Relaxed surfaces of Ti2Al3 (C2/m)

Miller indices refer to the conventional cell with roughly a = 9.8 Å, b = 5.6 Å, c = 23.2 Å, beta = 98.9°. A slab's termination, or an adsorbate's site, needn't be the most stable one. Unless it was free, the lattice is the bulk crystal's, which may come from another functional.

A (001) slab (24 Al and 16 Ti atoms), relaxed in r2SCAN:
40
Lattice="5.6104 0 0 2.8052 4.9116 0 0 0 35.4471" pbc="T T F"
Al 5.61 1.381 7.203
Al 4.209 3.85 7.168
Al 7.012 3.85 7.168
Ti 2.805 1.389 7.487
Al 1.408 0.522 9.628
Al 4.203 0.522 9.628
Al 2.805 3.015 9.6
Ti 5.61 2.999 9.639
Ti 2.805 4.579 11.831
Al 1.401 2.113 11.932
Al 4.209 2.113 11.932
Ti 5.61 4.542 12.01
Ti 5.61 1.278 14.244
Al 4.2 3.732 14.249
Al 7.021 3.732 14.249
Ti 2.805 1.281 14.253
Al 1.405 0.423 16.566
Al 4.206 0.423 16.566
Ti 2.805 2.883 16.555
Ti 5.61 2.873 16.575
Al 1.405 2.019 18.881
Al 4.206 2.019 18.881
Ti 2.805 4.481 18.872
Ti 5.61 4.471 18.892
Ti 2.805 1.161 21.194
Ti 5.61 1.164 21.203
Al 4.215 3.622 21.198
Al 7.005 3.622 21.198
Ti 2.805 2.812 23.437
Al 1.401 0.329 23.515
Al 4.209 0.329 23.515
Ti 5.61 2.775 23.616
Al 1.408 1.92 25.819
Al 4.203 1.92 25.819
Al 5.61 4.339 25.847
Ti 2.805 4.355 25.809
Ti 2.805 1.053 27.96
Al 5.61 1.061 28.244
Al 4.207 3.504 28.279
Al 7.014 3.504 28.279

A (001) slab with H added as an adsorbate (24 Al, 1 H and 16 Ti atoms), relaxed in r2SCAN with the first 32 atoms held:
41
Lattice="5.6104 0 0 2.8052 4.9116 0 0 0 35.4471" pbc="T T F"
Al 4.209 3.85 5.918
Al 7.012 3.85 5.918
Al 5.61 1.381 5.953
Ti 2.805 1.389 6.237
Al 1.408 0.522 8.378
Al 4.203 0.522 8.378
Al 2.805 3.015 8.35
Ti 5.61 2.999 8.389
Ti 2.805 4.579 10.581
Al 1.401 2.113 10.682
Al 4.209 2.113 10.682
Ti 5.61 4.542 10.76
Ti 2.805 1.281 13.003
Ti 5.61 1.278 12.994
Al 4.2 3.732 12.999
Al 7.021 3.732 12.999
Al 1.405 0.423 15.316
Al 4.206 0.423 15.316
Ti 2.805 2.883 15.305
Ti 5.61 2.873 15.325
Al 1.405 2.019 17.631
Al 4.206 2.019 17.631
Ti 2.805 4.481 17.622
Ti 5.61 4.471 17.642
Ti 2.805 1.161 19.944
Al 4.215 3.622 19.948
Al 7.005 3.622 19.948
Ti 5.61 1.164 19.953
Ti 2.805 2.812 22.187
Al 1.401 0.329 22.265
Al 4.209 0.329 22.265
Ti 5.61 2.775 22.366
Al 1.437 1.903 24.535
Al 4.193 1.92 24.57
Al 5.605 4.338 24.605
Ti 2.793 4.358 24.592
Ti 2.837 1.029 26.745
Al 5.644 1.076 26.939
Al 4.177 3.523 27.004
Al 7.01 3.464 26.985
H 4.175 0.262 27.876

A (001) slab with N added as an adsorbate (24 Al, 1 N and 16 Ti atoms), relaxed in r2SCAN with the first 32 atoms held:
41
Lattice="5.6104 0 0 2.8052 4.9116 0 0 0 35.4471" pbc="T T F"
Al 4.209 3.85 5.918
Al 7.012 3.85 5.918
Al 5.61 1.381 5.953
Ti 2.805 1.389 6.237
Al 1.408 0.522 8.378
Al 4.203 0.522 8.378
Al 2.805 3.015 8.35
Ti 5.61 2.999 8.389
Ti 2.805 4.579 10.581
Al 1.401 2.113 10.682
Al 4.209 2.113 10.682
Ti 5.61 4.542 10.76
Ti 2.805 1.281 13.003
Ti 5.61 1.278 12.994
Al 4.2 3.732 12.999
Al 7.021 3.732 12.999
Al 1.405 0.423 15.316
Al 4.206 0.423 15.316
Ti 2.805 2.883 15.305
Ti 5.61 2.873 15.325
Al 1.405 2.019 17.631
Al 4.206 2.019 17.631
Ti 2.805 4.481 17.622
Ti 5.61 4.471 17.642
Ti 2.805 1.161 19.944
Al 4.215 3.622 19.948
Al 7.005 3.622 19.948
Ti 5.61 1.164 19.953
Ti 2.805 2.812 22.187
Al 1.401 0.329 22.265
Al 4.209 0.329 22.265
Ti 5.61 2.775 22.366
Al 4.202 1.928 24.521
Al 1.418 1.926 24.561
Al 5.621 4.341 24.593
Ti 2.824 4.373 24.609
Ti 2.968 1.127 26.847
Al 7.073 3.526 26.838
Al 5.822 1.062 27.148
Al 4.327 3.655 27.169
N 4.322 1.917 27.821

A (001) slab with N added as an adsorbate (24 Al, 1 N and 16 Ti atoms), relaxed in r2SCAN with the first 32 atoms held:
41
Lattice="5.6104 0 0 2.8052 4.9116 0 0 0 35.4471" pbc="T T F"
Al 4.209 3.85 5.918
Al 7.012 3.85 5.918
Al 5.61 1.381 5.953
Ti 2.805 1.389 6.237
Al 1.408 0.522 8.378
Al 4.203 0.522 8.378
Al 2.805 3.015 8.35
Ti 5.61 2.999 8.389
Ti 2.805 4.579 10.581
Al 1.401 2.113 10.682
Al 4.209 2.113 10.682
Ti 5.61 4.542 10.76
Ti 2.805 1.281 13.003
Ti 5.61 1.278 12.994
Al 4.2 3.732 12.999
Al 7.021 3.732 12.999
Al 1.405 0.423 15.316
Al 4.206 0.423 15.316
Ti 2.805 2.883 15.305
Ti 5.61 2.873 15.325
Al 1.405 2.019 17.631
Al 4.206 2.019 17.631
Ti 2.805 4.481 17.622
Ti 5.61 4.471 17.642
Ti 2.805 1.161 19.944
Al 4.215 3.622 19.948
Al 7.005 3.622 19.948
Ti 5.61 1.164 19.953
Ti 2.805 2.812 22.187
Al 1.401 0.329 22.265
Al 4.209 0.329 22.265
Ti 5.61 2.775 22.366
Al 1.415 1.93 24.568
Al 4.198 1.93 24.567
Ti 2.806 4.362 24.57
Al 5.611 4.356 24.568
Al 5.613 1.056 26.791
Ti 2.808 1.159 26.859
Al 4.276 3.56 27.164
Al 6.95 3.559 27.163
N 2.808 2.688 27.897
